Relaxed structures: I4/mcm Nb5Si3(110) on P42/nmc ZrO2(100)

2 cells of Nb5Si3(110) on 4 of ZrO2(100), with [001] along [001]; the film is strained by +3.0% and +1.4% in the plane and −1.1% along its normal. The learned potential PET-MAD placed the film on the substrate, for up to three pairs of terminations. DFT then relaxed up to 6 Å on each side of the interface, with the rest of the substrate held and the rest of the film rigid, and the same atoms of each slab alone.

The interface (40 Nb, 88 O, 24 Si and 44 Zr atoms), relaxed in r2SCAN+rVV10:
196
Lattice="0 5.2012 0 -14.3834 0 0 0 0 46.08" pbc="T T F"
O -12.586 0.977 6.936
O -8.991 0.977 6.936
O -5.395 0.977 6.936
O -1.799 0.977 6.936
O -12.586 3.428 6.992
O -8.99 3.428 6.992
O -5.395 3.428 6.992
O -1.799 3.428 6.992
Zr -10.788 2.107 7.276
Zr -7.192 2.107 7.276
Zr -3.596 2.107 7.276
Zr 0 2.107 7.276
Zr -12.585 4.759 8.541
Zr -8.989 4.759 8.541
Zr -5.393 4.759 8.541
Zr -1.797 4.759 8.541
O -14.382 0.749 8.795
O -10.786 0.749 8.795
O -7.19 0.749 8.795
O -3.594 0.749 8.795
O -10.789 3.389 8.829
O -7.193 3.389 8.829
O -3.597 3.389 8.829
O -0.001 3.389 8.829
O -12.588 4.185 10.605
O -8.992 4.185 10.605
O -5.396 4.185 10.605
O -1.8 4.185 10.605
O -12.585 1.598 10.76
O -8.989 1.598 10.76
O -5.393 1.598 10.76
O -1.797 1.598 10.76
Zr -14.381 2.546 10.763
Zr -10.785 2.546 10.763
Zr -7.189 2.546 10.763
Zr -3.593 2.546 10.763
Zr -12.585 0 12.447
Zr -8.99 0 12.447
Zr -5.394 0 12.447
Zr -1.798 0 12.447
O -10.787 1.041 12.447
O -7.192 1.041 12.447
O -3.596 1.041 12.447
O 0 1.041 12.447
O -10.787 3.642 12.447
O -7.192 3.642 12.447
O -3.596 3.642 12.447
O 0 3.642 12.447
O -12.585 1.559 14.245
O -8.99 1.559 14.245
O -5.394 1.559 14.245
O -1.798 1.559 14.245
Zr -10.787 2.601 14.245
Zr -7.192 2.601 14.245
Zr -3.596 2.601 14.245
Zr 0 2.601 14.245
O -12.585 4.16 14.245
O -8.99 4.16 14.245
O -5.394 4.16 14.245
O -1.798 4.16 14.245
Zr -12.585 0 16.043
Zr -8.99 0 16.043
Zr -5.394 0 16.043
Zr -1.798 0 16.043
O -10.787 1.041 16.043
O -7.192 1.041 16.043
O -3.596 1.041 16.043
O 0 1.041 16.043
O -10.787 3.642 16.043
O -7.192 3.642 16.043
O -3.596 3.642 16.043
O 0 3.642 16.043
O -12.585 1.559 17.841
O -8.99 1.559 17.841
O -5.394 1.559 17.841
O -1.798 1.559 17.841
Zr -10.787 2.601 17.841
Zr -7.192 2.601 17.841
Zr -3.596 2.601 17.841
Zr 0 2.601 17.841
O -12.585 4.16 17.841
O -8.99 4.16 17.841
O -5.394 4.16 17.841
O -1.798 4.16 17.841
Zr -12.585 0 19.639
Zr -8.99 0 19.639
Zr -5.394 0 19.639
Zr -1.798 0 19.639
O -10.787 1.041 19.639
O -7.192 1.041 19.639
O -3.596 1.041 19.639
O 0 1.041 19.639
O -10.787 3.642 19.639
O -7.192 3.642 19.639
O -3.596 3.642 19.639
O 0 3.642 19.639
O -9.019 1.624 21.296
O -1.779 1.522 21.359
Zr -10.739 2.6 21.448
Zr -3.591 2.58 21.385
Zr -0.008 2.601 21.421
O -5.469 4.144 21.374
O -1.825 4.106 21.41
O -12.642 1.536 21.537
O -5.354 1.53 21.513
Zr -7.249 2.625 21.465
O -12.537 4.135 21.48
O -8.902 4.22 21.483
O -7.257 0.99 23.066
O -3.748 3.838 23.086
Zr -5.48 0.054 23.156
O -0.061 3.725 23.177
Zr -1.851 5.109 23.18
O -10.896 0.776 23.256
O -3.436 1.21 23.268
O -10.339 3.375 23.324
O -7.07 3.656 23.329
Zr -12.81 5.158 23.251
O -0.16 1.13 23.404
Zr -8.939 4.98 23.531
O -12.512 3.626 24.71
O -5.354 1.429 24.847
O -8.935 1.558 24.808
Zr -3.68 2.722 24.802
Zr -10.97 2.122 24.891
O -1.897 4.023 24.893
Zr -0.012 2.582 25.125
Zr -7.111 2.584 25.195
O -12.754 0.994 25.357
O -5.26 4.055 25.425
O -8.393 4.241 25.563
O -1.937 1.659 25.749
Nb -11.823 4.318 26.601
Nb -4.519 0.633 26.701
Nb -9.316 0.75 26.741
Nb -2.227 3.524 26.992
Si -6.905 1.201 27.631
Si -14.141 3.732 27.61
Nb -12.711 1.31 27.661
Nb -5.38 3.548 27.706
Nb -8.383 3.642 27.748
Nb -1.274 1.06 27.806
Si -10.524 2.416 28.619
Si -3.392 2.213 28.84
Si -10.55 5.001 28.792
Si -3.333 4.881 28.863
Nb -12.614 3.731 29.74
Nb -5.453 0.928 29.779
Nb -8.443 1.02 29.761
Nb -1.221 3.594 29.792
Si -14.093 1.05 29.941
Si -6.915 3.585 29.931
Nb -11.542 1.125 30.836
Nb -9.488 3.618 30.826
Nb -2.26 1.004 30.886
Nb -4.388 3.576 30.885
Si -9.284 1.018 32.278
Si -4.582 1.023 32.279
Nb -14.123 2.328 32.278
Nb -6.933 2.317 32.278
Si -11.774 3.623 32.279
Si -2.092 3.619 32.278
Nb -14.125 4.918 32.278
Nb -6.932 4.928 32.278
Nb -11.566 1.018 33.712
Nb -2.302 1.025 33.712
Nb -9.493 3.625 33.712
Nb -4.375 3.618 33.712
Si -14.125 1.021 34.585
Si -6.933 3.621 34.585
Nb -8.433 1.023 34.787
Nb -5.433 1.017 34.788
Nb -12.624 3.618 34.788
Nb -1.242 3.624 34.787
Si -10.529 2.321 35.821
Si -3.337 2.321 35.822
Si -10.529 4.921 35.822
Si -3.337 4.922 35.821
Nb -12.678 1.018 36.713
Nb -1.187 1.021 36.712
Nb -8.378 3.622 36.712
Nb -5.486 3.618 36.713
Si -6.934 1.018 36.93
Si -14.126 3.619 36.93
Nb -9.47 1.02 37.943
Nb -4.4 1.02 37.94
Nb -11.592 3.62 37.94
Nb -2.278 3.621 37.943
Nb -14.126 2.316 39.146
Nb -6.936 2.324 39.145
Nb -14.127 4.924 39.145
Nb -6.934 4.917 39.146
Si -11.82 1.019 39.19
Si -2.049 1.022 39.188
Si -9.241 3.623 39.188
Si -4.629 3.62 39.19

The strained slab of I4/mcm Nb5Si3(110) alone (40 Nb and 24 Si atoms), relaxed in r2SCAN+rVV10:
64
Lattice="0 5.2012 0 -14.3834 0 0 0 0 25.6" pbc="T T F"
Nb -9.653 0.994 6.62
Nb -4.222 0.992 6.62
Nb -11.414 3.593 6.62
Nb -2.461 3.595 6.62
Si -6.937 0.994 7.152
Si -14.129 3.594 7.152
Nb -12.603 0.994 7.61
Nb -1.272 0.993 7.61
Nb -8.463 3.594 7.61
Nb -5.411 3.595 7.61
Si -10.533 2.294 8.632
Si -3.342 2.294 8.631
Si -10.533 4.894 8.631
Si -3.341 4.894 8.632
Nb -8.391 0.993 9.486
Nb -5.484 0.993 9.486
Nb -12.675 3.594 9.486
Nb -1.199 3.594 9.486
Si -14.129 0.994 9.738
Si -6.937 3.594 9.738
Nb -11.576 0.993 10.65
Nb -2.298 0.993 10.65
Nb -9.49 3.594 10.65
Nb -4.385 3.594 10.65
Si -9.288 0.99 12.058
Si -4.587 0.995 12.058
Nb -14.128 2.3 12.057
Nb -6.937 2.289 12.057
Si -11.778 3.595 12.058
Si -2.097 3.591 12.058
Nb -14.129 4.889 12.057
Nb -6.936 4.9 12.057
Nb -11.571 0.989 13.491
Nb -2.306 0.996 13.491
Nb -9.498 3.597 13.491
Nb -4.379 3.59 13.491
Si -14.129 0.993 14.364
Si -6.937 3.593 14.364
Nb -8.438 0.995 14.566
Nb -5.437 0.989 14.567
Nb -12.629 3.589 14.567
Nb -1.246 3.596 14.566
Si -10.533 2.293 15.6
Si -3.341 2.292 15.601
Si -10.533 4.893 15.601
Si -3.341 4.894 15.6
Nb -12.682 0.99 16.492
Nb -1.191 0.993 16.491
Nb -8.383 3.594 16.491
Nb -5.491 3.59 16.492
Si -6.939 0.99 16.709
Si -14.13 3.59 16.709
Nb -9.474 0.992 17.722
Nb -4.405 0.991 17.719
Nb -11.596 3.592 17.719
Nb -2.283 3.593 17.722
Nb -14.13 2.288 18.926
Nb -6.94 2.296 18.924
Nb -14.132 4.896 18.924
Nb -6.938 4.888 18.926
Si -11.825 0.991 18.969
Si -2.053 0.994 18.967
Si -9.245 3.595 18.967
Si -4.633 3.592 18.969

The interface (40 Nb, 88 O, 24 Si and 44 Zr atoms), relaxed in r2SCAN+rVV10:
196
Lattice="0 5.2012 0 -14.3834 0 0 0 0 46.08" pbc="T T F"
O -12.586 0.977 6.652
O -8.991 0.977 6.652
O -5.395 0.977 6.652
O -1.799 0.977 6.652
O -12.586 3.428 6.707
O -8.99 3.428 6.707
O -5.395 3.428 6.707
O -1.799 3.428 6.707
Zr -10.788 2.107 6.992
Zr -7.192 2.107 6.992
Zr -3.596 2.107 6.992
Zr 0 2.107 6.992
Zr -12.585 4.759 8.257
Zr -8.989 4.759 8.257
Zr -5.393 4.759 8.257
Zr -1.797 4.759 8.257
O -14.382 0.749 8.511
O -10.786 0.749 8.511
O -7.19 0.749 8.511
O -3.594 0.749 8.511
O -10.789 3.389 8.544
O -7.193 3.389 8.544
O -3.597 3.389 8.544
O -0.001 3.389 8.544
O -12.588 4.185 10.321
O -8.992 4.185 10.321
O -5.396 4.185 10.321
O -1.8 4.185 10.321
O -12.585 1.598 10.475
O -8.989 1.598 10.475
O -5.393 1.598 10.475
O -1.797 1.598 10.475
Zr -14.381 2.546 10.478
Zr -10.785 2.546 10.478
Zr -7.189 2.546 10.478
Zr -3.593 2.546 10.478
Zr -12.585 0 12.163
Zr -8.99 0 12.163
Zr -5.394 0 12.163
Zr -1.798 0 12.163
O -10.787 1.041 12.163
O -7.192 1.041 12.163
O -3.596 1.041 12.163
O 0 1.041 12.163
O -10.787 3.642 12.163
O -7.192 3.642 12.163
O -3.596 3.642 12.163
O 0 3.642 12.163
O -12.585 1.559 13.961
O -8.99 1.559 13.961
O -5.394 1.559 13.961
O -1.798 1.559 13.961
Zr -10.787 2.601 13.961
Zr -7.192 2.601 13.961
Zr -3.596 2.601 13.961
Zr 0 2.601 13.961
O -12.585 4.16 13.961
O -8.99 4.16 13.961
O -5.394 4.16 13.961
O -1.798 4.16 13.961
Zr -12.585 0 15.759
Zr -8.99 0 15.759
Zr -5.394 0 15.759
Zr -1.798 0 15.759
O -10.787 1.041 15.759
O -7.192 1.041 15.759
O -3.596 1.041 15.759
O 0 1.041 15.759
O -10.787 3.642 15.759
O -7.192 3.642 15.759
O -3.596 3.642 15.759
O 0 3.642 15.759
O -12.585 1.559 17.557
O -8.99 1.559 17.557
O -5.394 1.559 17.557
O -1.798 1.559 17.557
Zr -10.787 2.601 17.557
Zr -7.192 2.601 17.557
Zr -3.596 2.601 17.557
Zr 0 2.601 17.557
O -12.585 4.16 17.557
O -8.99 4.16 17.557
O -5.394 4.16 17.557
O -1.798 4.16 17.557
Zr -12.585 0 19.355
Zr -8.99 0 19.355
Zr -5.394 0 19.355
Zr -1.798 0 19.355
O -10.787 1.041 19.355
O -7.192 1.041 19.355
O -3.596 1.041 19.355
O 0 1.041 19.355
O -10.787 3.642 19.355
O -7.192 3.642 19.355
O -3.596 3.642 19.355
O 0 3.642 19.355
O -12.585 1.595 21.072
O -5.394 1.595 21.065
Zr -14.368 2.577 21.104
Zr -10.805 2.573 21.103
Zr -7.189 2.565 21.089
Zr -3.601 2.562 21.088
O -8.994 1.552 21.16
O -1.794 1.554 21.159
O -8.996 4.142 21.16
O -1.786 4.144 21.159
O -12.587 4.205 21.171
O -5.395 4.203 21.155
O -7.135 0.962 22.946
O -3.652 0.964 22.946
O -7.101 3.602 22.92
O -3.685 3.604 22.916
O -14.338 0.957 22.988
O -10.833 0.958 22.987
O -14.295 3.577 22.959
O -10.878 3.577 22.957
Zr -8.995 5.029 23.053
Zr -5.394 5.003 23.106
Zr -1.792 5.03 23.053
Zr -12.587 4.999 23.163
Zr -7.288 2.382 24.55
Zr -3.504 2.386 24.548
Zr -10.651 2.375 24.613
Zr -0.141 2.376 24.617
O -8.981 3.715 24.609
O -1.808 3.718 24.61
O -8.971 1.21 24.663
O -1.817 1.212 24.664
O -12.585 1.3 24.897
O -5.394 1.259 24.936
O -12.584 3.817 24.924
O -5.388 3.81 24.914
Nb -12.585 1.235 27
Nb -5.393 1.239 27.023
Nb -12.585 3.852 26.98
Nb -5.392 3.859 26.986
Si -10.245 5.164 27.212
Si -0.541 5.165 27.212
Si -7.711 2.545 27.287
Si -3.074 2.542 27.287
Nb -10.105 2.564 28.343
Nb -0.681 2.567 28.343
Nb -7.898 5.142 28.392
Nb -2.888 5.14 28.392
Si -12.585 2.548 29.339
Si -5.393 5.136 29.364
Nb -6.816 2.542 29.648
Nb -3.971 2.545 29.649
Nb -14.008 5.15 29.63
Nb -11.162 5.147 29.631
Si -8.996 1.246 30.485
Si -1.792 1.246 30.483
Si -8.995 3.846 30.49
Si -1.791 3.847 30.492
Nb -14.092 2.542 31.524
Nb -11.078 2.542 31.524
Nb -6.909 5.146 31.535
Nb -3.878 5.146 31.535
Si -5.394 2.541 31.785
Si -12.586 5.142 31.776
Nb -7.954 2.546 32.611
Nb -2.835 2.539 32.611
Nb -10.026 5.14 32.611
Nb -0.762 5.147 32.611
Nb -12.584 1.248 34.044
Nb -5.394 1.238 34.043
Si -10.235 2.544 34.044
Si -0.553 2.539 34.044
Nb -12.585 3.838 34.043
Nb -5.392 3.849 34.044
Si -7.744 5.14 34.044
Si -3.043 5.144 34.044
Nb -7.925 2.541 35.43
Nb -2.861 2.538 35.43
Nb -10.053 5.139 35.43
Nb -0.734 5.141 35.43
Si -5.393 2.541 36.32
Si -12.585 5.141 36.32
Nb -14.041 2.541 36.595
Nb -11.127 2.538 36.592
Nb -6.849 5.142 36.595
Nb -3.936 5.139 36.592
Si -8.988 1.241 37.447
Si -1.796 3.841 37.447
Si -1.798 1.239 37.45
Si -8.99 3.84 37.45
Nb -6.925 2.542 38.466
Nb -3.86 2.541 38.468
Nb -14.117 5.143 38.466
Nb -11.051 5.141 38.468
Si -12.585 2.543 38.928
Si -5.394 5.143 38.928
Nb -9.853 2.531 39.471
Nb -0.938 2.541 39.469
Nb -8.13 5.142 39.469
Nb -2.662 5.132 39.471

The strained slab of I4/mcm Nb5Si3(110) alone (40 Nb and 24 Si atoms), relaxed in r2SCAN+rVV10:
64
Lattice="0 5.2012 0 -14.3834 0 0 0 0 25.6" pbc="T T F"
Si -10.274 0.261 6.638
Si -0.465 0.262 6.638
Si -7.657 2.861 6.638
Si -3.083 2.86 6.638
Nb -5.37 1.548 6.661
Nb -12.561 1.574 6.657
Nb -12.562 4.149 6.664
Nb -5.37 4.173 6.66
Nb -7.897 0.261 7.845
Nb -2.842 0.259 7.845
Nb -10.034 2.86 7.845
Nb -0.706 2.861 7.845
Si -5.37 0.26 8.906
Si -12.561 2.858 8.906
Nb -13.981 0.26 9.113
Nb -11.141 0.26 9.113
Nb -6.79 2.862 9.113
Nb -3.949 2.86 9.113
Si -8.965 1.561 9.976
Si -1.774 1.56 9.975
Si -8.965 4.162 9.975
Si -1.774 4.161 9.976
Nb -6.89 0.262 11.026
Nb -3.849 0.259 11.027
Nb -14.081 2.861 11.027
Nb -11.041 2.861 11.027
Si -12.562 0.26 11.266
Si -5.37 2.861 11.266
Nb -10.002 0.257 12.101
Nb -0.738 0.264 12.101
Nb -7.929 2.864 12.101
Nb -2.81 2.857 12.101
Si -7.72 0.257 13.533
Si -3.019 0.261 13.534
Nb -12.56 1.566 13.533
Nb -5.369 1.556 13.533
Si -10.21 2.862 13.534
Si -0.528 2.857 13.533
Nb -12.561 4.156 13.533
Nb -5.368 4.167 13.533
Nb -10.028 0.256 14.919
Nb -0.709 0.258 14.92
Nb -7.901 2.859 14.92
Nb -2.837 2.856 14.919
Si -12.561 0.258 15.81
Si -5.369 2.859 15.81
Nb -6.825 0.259 16.084
Nb -3.911 0.255 16.082
Nb -14.017 2.859 16.084
Nb -11.103 2.856 16.082
Si -8.964 1.559 16.936
Si -1.774 1.557 16.94
Si -8.965 4.158 16.94
Si -1.772 4.159 16.936
Nb -14.092 0.259 17.956
Nb -11.027 0.258 17.958
Nb -6.901 2.86 17.956
Nb -3.835 2.859 17.958
Si -5.369 0.26 18.418
Si -12.561 2.861 18.418
Nb -2.637 0.248 18.96
Nb -8.106 0.259 18.959
Nb -9.829 2.849 18.96
Nb -0.914 2.859 18.959

The interface (40 Nb, 88 O, 24 Si and 44 Zr atoms), relaxed in r2SCAN+rVV10:
196
Lattice="0 5.2012 0 -14.3834 0 0 0 0 46.08" pbc="T T F"
O -12.586 0.977 6.719
O -8.991 0.977 6.719
O -5.395 0.977 6.719
O -1.799 0.977 6.719
O -12.586 3.428 6.774
O -8.99 3.428 6.774
O -5.395 3.428 6.774
O -1.799 3.428 6.774
Zr -10.788 2.107 7.058
Zr -7.192 2.107 7.058
Zr -3.596 2.107 7.058
Zr 0 2.107 7.058
Zr -12.585 4.759 8.324
Zr -8.989 4.759 8.324
Zr -5.393 4.759 8.324
Zr -1.797 4.759 8.324
O -14.382 0.749 8.578
O -10.786 0.749 8.578
O -7.19 0.749 8.578
O -3.594 0.749 8.578
O -10.789 3.389 8.611
O -7.193 3.389 8.611
O -3.597 3.389 8.611
O -0.001 3.389 8.611
O -12.588 4.185 10.388
O -8.992 4.185 10.388
O -5.396 4.185 10.388
O -1.8 4.185 10.388
O -12.585 1.598 10.542
O -8.989 1.598 10.542
O -5.393 1.598 10.542
O -1.797 1.598 10.542
Zr -14.381 2.546 10.545
Zr -10.785 2.546 10.545
Zr -7.189 2.546 10.545
Zr -3.593 2.546 10.545
Zr -12.585 0 12.23
Zr -8.99 0 12.23
Zr -5.394 0 12.23
Zr -1.798 0 12.23
O -10.787 1.041 12.23
O -7.192 1.041 12.23
O -3.596 1.041 12.23
O 0 1.041 12.23
O -10.787 3.642 12.23
O -7.192 3.642 12.23
O -3.596 3.642 12.23
O 0 3.642 12.23
O -12.585 1.559 14.028
O -8.99 1.559 14.028
O -5.394 1.559 14.028
O -1.798 1.559 14.028
Zr -10.787 2.601 14.028
Zr -7.192 2.601 14.028
Zr -3.596 2.601 14.028
Zr 0 2.601 14.028
O -12.585 4.16 14.028
O -8.99 4.16 14.028
O -5.394 4.16 14.028
O -1.798 4.16 14.028
Zr -12.585 0 15.826
Zr -8.99 0 15.826
Zr -5.394 0 15.826
Zr -1.798 0 15.826
O -10.787 1.041 15.826
O -7.192 1.041 15.826
O -3.596 1.041 15.826
O 0 1.041 15.826
O -10.787 3.642 15.826
O -7.192 3.642 15.826
O -3.596 3.642 15.826
O 0 3.642 15.826
O -12.585 1.559 17.624
O -8.99 1.559 17.624
O -5.394 1.559 17.624
O -1.798 1.559 17.624
Zr -10.787 2.601 17.624
Zr -7.192 2.601 17.624
Zr -3.596 2.601 17.624
Zr 0 2.601 17.624
O -12.585 4.16 17.624
O -8.99 4.16 17.624
O -5.394 4.16 17.624
O -1.798 4.16 17.624
Zr -12.585 0 19.422
Zr -8.99 0 19.422
Zr -5.394 0 19.422
Zr -1.798 0 19.422
O -10.787 1.041 19.422
O -7.192 1.041 19.422
O -3.596 1.041 19.422
O 0 1.041 19.422
O -10.787 3.642 19.422
O -7.192 3.642 19.422
O -3.596 3.642 19.422
O 0 3.642 19.422
O -12.585 1.502 21.108
O -5.394 1.663 21.104
O -12.585 4.051 21.136
Zr -10.777 2.6 21.188
Zr -0.01 2.6 21.188
O -8.889 4.179 21.177
O -1.898 4.179 21.177
Zr -7.174 2.653 21.292
Zr -3.614 2.654 21.292
O -8.996 1.542 21.404
O -1.792 1.542 21.404
O -5.394 4.193 21.352
O -10.697 3.871 22.799
O -0.091 3.871 22.799
Zr -12.585 5.169 22.822
Zr -8.931 5.183 23.055
Zr -1.857 5.183 23.055
O -7.016 1.064 23.168
O -3.771 1.064 23.168
O -14.147 1.272 23.173
O -11.024 1.272 23.173
O -7.412 3.685 23.16
O -3.375 3.685 23.159
Zr -5.393 4.96 23.282
O -12.585 4.101 24.493
Zr -14.225 2.771 24.647
Zr -10.945 2.771 24.647
O -5.394 3.456 24.619
O -9.022 1.581 24.738
O -1.765 1.581 24.738
O -9.441 4.222 24.869
O -1.347 4.222 24.869
Zr -6.999 2.27 25.026
Zr -3.788 2.27 25.028
O -5.394 0.815 25.364
O -12.585 2.122 25.898
Si -9.116 1.368 26.515
Si -1.67 1.368 26.516
Si -9.063 4.043 26.523
Si -1.723 4.043 26.524
Nb -6.849 0.135 27.391
Nb -3.937 0.134 27.392
Nb -14.006 2.62 27.565
Nb -11.164 2.62 27.565
Si -5.393 2.831 27.628
Si -12.584 5.047 27.739
Nb -7.936 2.685 28.472
Nb -2.85 2.685 28.473
Nb -10.034 0.038 28.551
Nb -0.751 0.038 28.551
Si -7.746 0.108 29.945
Si -3.04 0.108 29.944
Nb -5.393 1.408 29.913
Nb -12.585 1.333 29.965
Si -10.199 2.66 30.001
Si -0.586 2.661 30.001
Nb -5.393 4.014 29.95
Nb -12.584 3.923 30.053
Nb -10.032 0.061 31.39
Nb -0.754 0.062 31.39
Nb -7.93 2.69 31.366
Nb -2.856 2.688 31.366
Si -12.585 0.077 32.266
Si -5.393 2.677 32.266
Nb -6.873 0.078 32.475
Nb -3.912 0.074 32.474
Nb -14.065 2.679 32.475
Nb -11.104 2.675 32.474
Si -8.988 1.381 33.467
Si -1.797 1.381 33.47
Si -8.989 3.982 33.47
Si -1.797 3.981 33.467
Nb -14.066 0.078 34.463
Nb -11.104 0.075 34.465
Nb -6.874 2.679 34.463
Nb -3.913 2.675 34.465
Si -5.394 0.075 34.67
Si -12.585 2.675 34.67
Nb -7.955 0.08 35.559
Nb -2.834 0.077 35.558
Nb -10.026 2.678 35.558
Nb -0.763 2.681 35.559
Si -10.244 0.072 36.969
Si -0.544 0.077 36.968
Nb -12.585 1.372 36.978
Nb -5.394 1.378 36.973
Si -7.736 2.678 36.968
Si -3.052 2.672 36.969
Nb -12.586 3.979 36.973
Nb -5.393 3.973 36.978
Nb -7.915 0.077 38.321
Nb -2.868 0.079 38.322
Nb -10.06 2.679 38.322
Nb -0.724 2.678 38.321
Nb -13.941 0.073 39.328
Nb -11.23 0.074 39.326
Nb -6.749 2.673 39.328
Nb -4.038 2.675 39.326
Si -5.39 0.08 39.357
Si -12.581 2.68 39.357

The strained slab of I4/mcm Nb5Si3(110) alone (40 Nb and 24 Si atoms), relaxed in r2SCAN+rVV10:
64
Lattice="0 5.2012 0 -14.3834 0 0 0 0 25.92" pbc="T T F"
Si -8.987 1.372 6.526
Si -1.795 1.372 6.526
Si -8.987 3.972 6.526
Si -1.795 3.973 6.526
Nb -6.896 0.072 7.531
Nb -3.886 0.071 7.531
Nb -14.088 2.672 7.531
Nb -11.078 2.672 7.531
Si -12.583 0.071 7.61
Si -5.391 2.672 7.61
Nb -10.045 0.071 8.56
Nb -0.738 0.071 8.56
Nb -7.929 2.672 8.56
Nb -2.853 2.672 8.56
Si -7.755 0.072 9.978
Si -3.027 0.071 9.977
Nb -12.583 1.381 9.975
Nb -5.391 1.362 9.975
Si -10.219 2.672 9.977
Si -0.564 2.672 9.978
Nb -12.583 3.962 9.975
Nb -5.391 3.982 9.975
Nb -10.03 0.071 11.414
Nb -0.752 0.073 11.414
Nb -7.944 2.674 11.414
Nb -2.839 2.672 11.414
Si -12.583 0.071 12.282
Si -5.391 2.671 12.282
Nb -6.872 0.072 12.491
Nb -3.911 0.068 12.49
Nb -14.064 2.673 12.491
Nb -11.102 2.669 12.49
Si -8.987 1.375 13.484
Si -1.796 1.375 13.486
Si -8.988 3.976 13.486
Si -1.795 3.975 13.484
Nb -14.064 0.072 14.479
Nb -11.103 0.069 14.481
Nb -6.872 2.673 14.479
Nb -3.911 2.669 14.481
Si -5.392 0.069 14.686
Si -12.584 2.669 14.686
Nb -7.953 0.074 15.575
Nb -2.833 0.071 15.574
Nb -10.025 2.672 15.574
Nb -0.761 2.675 15.575
Si -10.243 0.066 16.985
Si -0.543 0.071 16.985
Nb -12.583 1.366 16.994
Nb -5.393 1.373 16.989
Si -7.735 2.672 16.985
Si -3.051 2.667 16.985
Nb -12.585 3.973 16.989
Nb -5.391 3.967 16.994
Nb -7.914 0.071 18.337
Nb -2.867 0.073 18.338
Nb -10.059 2.673 18.338
Nb -0.722 2.672 18.337
Nb -13.939 0.067 19.344
Nb -11.229 0.068 19.343
Nb -6.748 2.667 19.344
Nb -4.037 2.669 19.343
Si -5.388 0.074 19.373
Si -12.58 2.674 19.373
